Relaxed crystal structures

Bi2In4O9 (Pbam), relaxed in r2SCAN:
{"group": "Pbam", "cell": {"a": 7.731, "b": 9.028, "c": 6.663}, "sites": [["Bi", "4g", 0.1555, 0.3147, 0], ["In", "4e", 0, 0, 0.2518], ["In", "4h", 0.1293, 0.6914, 0.5], ["O", "2d", 0, 0.5, 0.5], ["O", "4g", 0.1595, 0.0794, 0], ["O", "4h", 0.103, 0.1306, 0.5], ["O", "8i", 0.1507, 0.802, 0.2237]]}

In4Sb2O9 (Pbam), relaxed in r2SCAN:
{"group": "Pbam", "cell": {"a": 7.855, "b": 8.941, "c": 6.538}, "sites": [["Sb", "4g", 0.164, 0.3151, 0], ["In", "4e", 0, 0, 0.2515], ["In", "4h", 0.1339, 0.6889, 0.5], ["O", "2d", 0, 0.5, 0.5], ["O", "4g", 0.1502, 0.093, 0], ["O", "4h", 0.0988, 0.1345, 0.5], ["O", "8i", 0.1652, 0.8099, 0.224]]}

Ga4As2O9 (Pbam), relaxed in r2SCAN:
{"group": "Pbam", "cell": {"a": 7.902, "b": 8.097, "c": 5.771}, "sites": [["As", "4g", 0.1954, 0.3067, 0], ["Ga", "4e", 0, 0, 0.2546], ["Ga", "4h", 0.1525, 0.6603, 0.5], ["O", "2d", 0, 0.5, 0.5], ["O", "4g", 0.1434, 0.088, 0], ["O", "4h", 0.1226, 0.1028, 0.5], ["O", "8i", 0.1481, 0.7964, 0.2322]]}
